Relaxed structures: Fm-3m TbTe(100) on I-42d AgGaSe2(101)

4 cells of TbTe(100) on 2 of AgGaSe2(101), with [001] along [010]; the film is strained by +1.6% and −2.7% in the plane and +0.4% along its normal. The learned potential PET-MAD placed the film on the substrate, for up to three pairs of terminations. DFT then relaxed up to 6 Å on each side of the interface, with the rest of the substrate held and the rest of the film rigid, and the same atoms of each slab alone.

The interface (20 Ag, 20 Ga, 40 Se, 16 Tb and 16 Te atoms), relaxed in r2SCAN+rVV10:
112
Lattice="5.9815 0 0 0 12.4817 0 0 0 50.4" pbc="T T F"
Se 3.884 0.16 6.505
Se 0.893 6.401 6.505
Ag 2.8 4.954 7.051
Ag 5.791 11.195 7.051
Ag 5.674 1.465 7.839
Ag 2.684 7.706 7.839
Se 4.622 3.883 8.331
Se 1.631 10.124 8.331
Ga 0.081 5.856 8.667
Ga 3.072 12.097 8.667
Se 1.711 1.488 9.44
Se 4.702 7.729 9.44
Ga 2.996 3.444 10.081
Ga 0.005 9.684 10.081
Se 1.492 5.259 10.565
Se 4.483 11.5 10.565
Ag 0 1.016 11.386
Ag 2.991 7.256 11.386
Se 4.302 2.934 12.043
Se 1.311 9.175 12.043
Ag 0 4.853 12.699
Ag 2.991 11.094 12.699
Se 1.495 0.619 13.517
Se 4.486 6.859 13.517
Ga 2.991 2.449 14.011
Ga 0 8.69 14.011
Se 1.679 4.367 14.668
Se 4.67 10.608 14.668
Ga 0 0.045 15.324
Ga 2.991 6.286 15.324
Se 4.486 1.875 15.819
Se 1.495 8.116 15.819
Ag 0 3.882 16.637
Ag 2.991 10.123 16.637
Se 4.302 5.801 17.293
Se 1.311 12.041 17.293
Ag 2.991 1.478 17.949
Ag 0 7.719 17.949
Se 1.495 3.485 18.767
Se 4.486 9.726 18.767
Ga 2.991 5.315 19.261
Ga 0 11.556 19.261
Se 4.67 0.993 19.918
Se 1.679 7.234 19.918
Ga 0 2.912 20.574
Ga 2.991 9.152 20.574
Se 4.486 4.742 21.069
Se 1.495 10.983 21.069
Ag 2.991 0.508 21.886
Ag 0 6.749 21.886
Se 1.311 2.426 22.543
Se 4.302 8.667 22.543
Ag 2.991 4.345 23.199
Ag 0 10.586 23.199
Se 4.486 0.111 24.017
Se 1.495 6.352 24.017
Ga 0 1.941 24.511
Ga 2.991 8.182 24.511
Se 4.67 3.86 25.168
Se 1.679 10.1 25.168
Ga 0 5.778 25.824
Ga 2.991 12.019 25.824
Se 1.495 1.368 26.319
Se 4.486 7.609 26.319
Ag 2.848 3.486 27.041
Ag 5.769 9.77 27.022
Se 1.353 5.457 27.806
Se 4.26 11.72 27.826
Ag 0.129 1.045 28.505
Ag 3.301 7.253 28.701
Se 1.53 9.193 28.959
Se 4.492 3.01 29.095
Ga 0.058 4.732 29.724
Ga 2.845 11.057 29.68
Se 1.534 0.42 30.592
Se 5.048 6.744 30.69
Ga 1.23 8.251 31.15
Ga 3.51 2.12 31.152
Se 1.845 4.393 31.348
Se 4.448 10.307 31.308
Tb 5.888 12.15 32.935
Tb 0.251 5.927 33.149
Tb 3 9.19 33.488
Tb 2.872 3.004 33.826
Te 5.876 2.833 34.162
Te 3.184 6.128 34.227
Te 0.009 9.183 34.25
Te 2.866 12.3 34.175
Tb 5.942 2.935 37.224
Te 2.953 2.953 37.194
Te 2.987 9.194 37.241
Tb 2.951 12.304 37.226
Te 0.007 6.063 37.309
Tb 2.997 6.081 37.258
Tb 5.98 9.196 37.27
Te 5.945 12.31 37.376
Te 5.972 2.953 40.23
Te 2.981 6.073 40.23
Te 5.972 9.194 40.23
Te 2.981 12.314 40.23
Tb 2.981 2.951 40.774
Tb 5.972 6.072 40.774
Tb 2.981 9.192 40.774
Tb 5.972 12.313 40.774
Tb 5.968 2.956 43.186
Tb 2.977 6.077 43.186
Tb 5.968 9.197 43.186
Tb 2.977 12.317 43.186
Te 2.977 2.957 43.883
Te 5.968 6.077 43.883
Te 2.977 9.197 43.883
Te 5.968 12.318 43.883

The strained slab of Fm-3m TbTe(100) alone (16 Tb and 16 Te atoms), relaxed in r2SCAN+rVV10:
32
Lattice="5.9815 0 0 0 12.4817 0 0 0 23.04" pbc="T T F"
Te 5.975 2.957 6.456
Te 2.984 6.078 6.456
Te 5.975 9.198 6.456
Te 2.984 12.319 6.456
Tb 2.984 2.957 7.201
Tb 5.975 6.078 7.201
Tb 2.984 9.198 7.201
Tb 5.975 12.319 7.201
Tb 5.976 2.957 9.574
Tb 2.985 6.077 9.574
Tb 5.976 9.197 9.574
Tb 2.985 12.318 9.574
Te 2.985 2.957 10.221
Te 5.976 6.077 10.221
Te 2.985 9.197 10.221
Te 5.976 12.318 10.221
Te 5.976 2.957 12.882
Te 2.985 6.077 12.882
Te 5.976 9.198 12.882
Te 2.985 12.318 12.882
Tb 2.985 2.956 13.425
Tb 5.976 6.076 13.425
Tb 2.985 9.196 13.425
Tb 5.976 12.317 13.425
Tb 5.972 2.96 15.838
Tb 2.981 6.081 15.838
Tb 5.972 9.201 15.838
Tb 2.981 12.322 15.838
Te 2.981 2.961 16.535
Te 5.972 6.081 16.535
Te 2.981 9.202 16.535
Te 5.972 12.322 16.535

The interface (20 Ag, 20 Ga, 40 Se, 16 Tb and 16 Te atoms), relaxed in r2SCAN+rVV10:
112
Lattice="5.9815 0 0 0 12.4817 0 0 0 50.4" pbc="T T F"
Se 4.583 3.966 6.521
Se 1.592 10.207 6.521
Se 1.618 1.597 7.341
Se 4.609 7.838 7.341
Ga 5.629 5.726 7.611
Ga 2.638 11.967 7.611
Ga 2.992 3.384 8.196
Ga 0.001 9.625 8.196
Se 1.634 5.357 8.825
Se 4.625 11.598 8.825
Ag 0.161 1.218 9.497
Ag 3.152 7.459 9.497
Se 4.273 2.935 10.216
Se 1.282 9.176 10.216
Ag 0 4.845 10.836
Ag 2.991 11.086 10.836
Se 1.495 0.619 11.691
Se 4.486 6.859 11.691
Ga 2.991 2.449 12.186
Ga 0 8.69 12.186
Se 1.679 4.367 12.842
Se 4.67 10.608 12.842
Ga 0 0.045 13.498
Ga 2.991 6.286 13.498
Se 4.486 1.875 13.993
Se 1.495 8.116 13.993
Ag 0 3.882 14.811
Ag 2.991 10.123 14.811
Se 4.302 5.801 15.467
Se 1.311 12.041 15.467
Ag 2.991 1.478 16.123
Ag 0 7.719 16.123
Se 1.495 3.485 16.941
Se 4.486 9.726 16.941
Ga 2.991 5.315 17.436
Ga 0 11.556 17.436
Se 4.67 0.993 18.092
Se 1.679 7.234 18.092
Ga 0 2.912 18.748
Ga 2.991 9.152 18.748
Se 4.486 4.742 19.243
Se 1.495 10.983 19.243
Ag 2.991 0.508 20.061
Ag 0 6.749 20.061
Se 1.311 2.426 20.717
Se 4.302 8.667 20.717
Ag 2.991 4.345 21.373
Ag 0 10.586 21.373
Se 4.486 0.111 22.191
Se 1.495 6.352 22.191
Ga 0 1.941 22.686
Ga 2.991 8.182 22.686
Se 4.67 3.86 23.342
Se 1.679 10.1 23.342
Ga 0 5.778 23.998
Ga 2.991 12.019 23.998
Se 1.495 1.368 24.493
Se 4.486 7.609 24.493
Ag 2.991 3.374 25.311
Ag 0 9.615 25.311
Se 1.311 5.293 25.967
Se 4.302 11.534 25.967
Ag 0.071 0.896 26.641
Ag 2.95 7.258 26.629
Se 4.601 2.981 27.316
Se 1.436 9.263 27.459
Ga 0.03 4.838 27.952
Ga 2.964 11.072 27.957
Se 4.621 6.698 28.592
Se 1.661 0.469 28.657
Ga 3.09 2.381 29.066
Ga 0.026 8.532 29.28
Se 1.723 4.306 29.658
Se 4.251 10.18 29.939
Se 4.353 1.759 31.012
Ag 3.647 5.84 31.056
Se 1.43 7.804 31.094
Ag 5.69 4.16 31.295
Ag 5.791 11.645 31.413
Ag 2.128 0.332 31.545
Tb 2.794 9.834 32.571
Tb 3.397 3.362 33.154
Tb 0.114 6.487 33.254
Te 0.395 3.386 34.094
Te 3.123 6.622 34.113
Te 5.947 9.572 34.069
Tb 0.439 0.237 34.197
Te 3.432 0.205 34.2
Tb 0.224 9.586 37.12
Tb 3.287 0.217 37.156
Tb 0.284 3.322 37.179
Te 3.276 3.345 37.208
Tb 3.236 6.472 37.157
Te 0.242 6.454 37.257
Te 0.298 0.204 37.367
Te 3.222 9.582 37.368
Te 3.252 0.208 40.172
Te 0.261 3.329 40.172
Te 3.252 6.449 40.172
Te 0.261 9.569 40.172
Tb 0.261 0.207 40.715
Tb 3.252 3.327 40.715
Tb 0.261 6.448 40.715
Tb 3.252 9.568 40.715
Tb 3.248 0.211 43.127
Tb 0.257 3.332 43.127
Tb 3.248 6.452 43.127
Tb 0.257 9.573 43.127
Te 0.257 0.212 43.825
Te 3.248 3.332 43.825
Te 0.257 6.453 43.825
Te 3.248 9.573 43.825
